Relaxed structures: PtPd3Bi8

In PtPd3Bi8, one Bi atom in 16 (next to 1 Bi and 3 Pd) was replaced by Ge, Ag or Cd. All runs used one cell of 24 atoms, in which the atoms and the lattice relaxed.

PtPd3Bi8 (R-3), relaxed in HSE06:
{"group": "R-3", "cell": {"a": 9.485, "c": 11.782}, "sites": [["Bi", "6c", 0, 0, 0.1301], ["Bi", "18f", 0.0083, 0.7557, 0.6247], ["Pd", "9d", 0, 0.5, 0.5], ["Pt", "3b", 0, 0, 0.5]]}

Ge substituting for Bi (next to 1 Bi and 3 Pd) in PtPd3Bi8 (R-3), 1 in 16, relaxed in r2SCAN:
{"group": "R3", "cell": {"a": 9.432, "c": 23.764}, "sites": [["Bi", "3a", 0, 0, 0.0615], ["Bi", "3a", 0, 0, 0.4433], ["Bi", "3a", 0, 0, 0.9318], ["Bi", "9b", 0.0072, 0.2485, 0.6869], ["Bi", "9b", 0.0134, 0.2565, 0.1875], ["Bi", "9b", 0.0867, 0.6738, 0.4802], ["Bi", "9b", 0.0898, 0.6769, 0.9792], ["Ge", "3a", 0, 0, 0.5651], ["Pd", "9b", 0.0204, 0.5115, 0.249], ["Pd", "9b", 0.1659, 0.334, 0.0829], ["Pt", "3a", 0, 0, 0.2497], ["Pt", "3a", 0, 0, 0.7512]]}

Ge substituting for Bi (next to 1 Bi and 3 Pd) in PtPd3Bi8 (R-3), 1 in 16, relaxed in PBEsol:
{"group": "R3", "cell": {"a": 9.34, "c": 23.613}, "sites": [["Bi", "3a", 0, 0, 0.0617], ["Bi", "3a", 0, 0, 0.4434], ["Bi", "3a", 0, 0, 0.9307], ["Bi", "9b", 0.0088, 0.2497, 0.6869], ["Bi", "9b", 0.0161, 0.2586, 0.1876], ["Bi", "9b", 0.0866, 0.675, 0.4802], ["Bi", "9b", 0.0909, 0.6796, 0.979], ["Ge", "3a", 0, 0, 0.5663], ["Pd", "9b", 0.0203, 0.512, 0.2491], ["Pd", "9b", 0.1656, 0.3342, 0.0828], ["Pt", "3a", 0, 0, 0.2496], ["Pt", "3a", 0, 0, 0.7514]]}

Ge substituting for Bi (next to 1 Bi and 3 Pd) in PtPd3Bi8 (R-3), 1 in 16, relaxed in HSE06:
{"group": "R3", "cell": {"a": 9.378, "c": 23.69}, "sites": [["Bi", "3a", 0, 0, 0.0685], ["Bi", "3a", 0, 0, 0.5563], ["Bi", "3a", 0, 0, 0.9386], ["Bi", "9b", 0.0072, 0.7538, 0.1864], ["Bi", "9b", 0.011, 0.7573, 0.6875], ["Bi", "9b", 0.0907, 0.4097, 0.4792], ["Bi", "9b", 0.0924, 0.4181, 0.98], ["Ge", "3a", 0, 0, 0.4343], ["Pd", "9b", 0.0008, 0.4993, 0.2504], ["Pd", "9b", 0.1747, 0.8223, 0.0842], ["Pt", "3a", 0, 0, 0.2489], ["Pt", "3a", 0, 0, 0.7504]]}

Ag substituting for Bi (next to 1 Bi and 3 Pd) in PtPd3Bi8 (R-3), 1 in 16, relaxed in r2SCAN:
{"group": "R3", "cell": {"a": 9.575, "c": 23.214}, "sites": [["Ag", "3a", 0, 0, 0.5772], ["Bi", "3a", 0, 0, 0.0658], ["Bi", "3a", 0, 0, 0.4521], ["Bi", "3a", 0, 0, 0.9339], ["Bi", "9b", 0.005, 0.2502, 0.6844], ["Bi", "9b", 0.0125, 0.2603, 0.1885], ["Bi", "9b", 0.0858, 0.667, 0.4764], ["Bi", "9b", 0.0928, 0.6771, 0.978], ["Pd", "9b", 0.1636, 0.8257, 0.5815], ["Pd", "9b", 0.1667, 0.3375, 0.0831], ["Pt", "3a", 0, 0, 0.248], ["Pt", "3a", 0, 0, 0.7472]]}

Ag substituting for Bi (next to 1 Bi and 3 Pd) in PtPd3Bi8 (R-3), 1 in 16, relaxed in PBEsol:
{"group": "R3", "cell": {"a": 9.489, "c": 22.993}, "sites": [["Ag", "3a", 0, 0, 0.5817], ["Bi", "3a", 0, 0, 0.0669], ["Bi", "3a", 0, 0, 0.4552], ["Bi", "3a", 0, 0, 0.9333], ["Bi", "9b", 0.0075, 0.2532, 0.6841], ["Bi", "9b", 0.0158, 0.2637, 0.1889], ["Bi", "9b", 0.0857, 0.667, 0.4755], ["Bi", "9b", 0.0936, 0.6785, 0.9776], ["Pd", "9b", 0.1612, 0.8244, 0.5809], ["Pd", "9b", 0.1673, 0.3387, 0.0829], ["Pt", "3a", 0, 0, 0.2472], ["Pt", "3a", 0, 0, 0.746]]}

Ag substituting for Bi (next to 1 Bi and 3 Pd) in PtPd3Bi8 (R-3), 1 in 16, relaxed in HSE06:
{"group": "R3", "cell": {"a": 9.57, "c": 22.915}, "sites": [["Ag", "3a", 0, 0, 0.5854], ["Bi", "3a", 0, 0, 0.0668], ["Bi", "3a", 0, 0, 0.4575], ["Bi", "3a", 0, 0, 0.9335], ["Bi", "9b", 0.0003, 0.7534, 0.808], ["Bi", "9b", 0.005, 0.2533, 0.684], ["Bi", "9b", 0.0111, 0.2602, 0.1885], ["Bi", "9b", 0.0927, 0.6766, 0.9772], ["Pd", "9b", 0.1638, 0.8243, 0.5807], ["Pd", "9b", 0.1681, 0.3389, 0.0831], ["Pt", "3a", 0, 0, 0.2473], ["Pt", "3a", 0, 0, 0.7449]]}

Cd substituting for Bi (next to 1 Bi and 3 Pd) in PtPd3Bi8 (R-3), 1 in 16, relaxed in r2SCAN:
{"group": "R3", "cell": {"a": 9.55, "c": 23.46}, "sites": [["Bi", "3a", 0, 0, 0.0656], ["Bi", "3a", 0, 0, 0.557], ["Bi", "3a", 0, 0, 0.9348], ["Bi", "9b", 0.0024, 0.7534, 0.1882], ["Bi", "9b", 0.0097, 0.7587, 0.6885], ["Bi", "9b", 0.0877, 0.4081, 0.4787], ["Bi", "9b", 0.0897, 0.4171, 0.9808], ["Cd", "3a", 0, 0, 0.4275], ["Pd", "9b", 0.0025, 0.5003, 0.2506], ["Pd", "9b", 0.0025, 0.5038, 0.7506], ["Pt", "3a", 0, 0, 0.2505], ["Pt", "3a", 0, 0, 0.7519]]}

Cd substituting for Bi (next to 1 Bi and 3 Pd) in PtPd3Bi8 (R-3), 1 in 16, relaxed in PBEsol:
{"group": "R3", "cell": {"a": 9.457, "c": 23.299}, "sites": [["Bi", "3a", 0, 0, 0.0658], ["Bi", "3a", 0, 0, 0.4431], ["Bi", "3a", 0, 0, 0.9339], ["Bi", "9b", 0.0083, 0.2516, 0.686], ["Bi", "9b", 0.0163, 0.2616, 0.1882], ["Bi", "9b", 0.0863, 0.6698, 0.4783], ["Bi", "9b", 0.0927, 0.6782, 0.978], ["Cd", "3a", 0, 0, 0.5735], ["Pd", "9b", 0.1641, 0.829, 0.5825], ["Pd", "9b", 0.167, 0.336, 0.0826], ["Pt", "3a", 0, 0, 0.2478], ["Pt", "3a", 0, 0, 0.7494]]}

Cd substituting for Bi (next to 1 Bi and 3 Pd) in PtPd3Bi8 (R-3), 1 in 16, relaxed in HSE06:
{"group": "R3", "cell": {"a": 9.516, "c": 23.325}, "sites": [["Bi", "3a", 0, 0, 0.0657], ["Bi", "3a", 0, 0, 0.5569], ["Bi", "3a", 0, 0, 0.9345], ["Bi", "9b", 0.0026, 0.7538, 0.1883], ["Bi", "9b", 0.0102, 0.7593, 0.6887], ["Bi", "9b", 0.0879, 0.4082, 0.4787], ["Bi", "9b", 0.0896, 0.4169, 0.9808], ["Cd", "3a", 0, 0, 0.4267], ["Pd", "9b", 0.0025, 0.5003, 0.2507], ["Pd", "9b", 0.0032, 0.5041, 0.7507], ["Pt", "3a", 0, 0, 0.2506], ["Pt", "3a", 0, 0, 0.752]]}
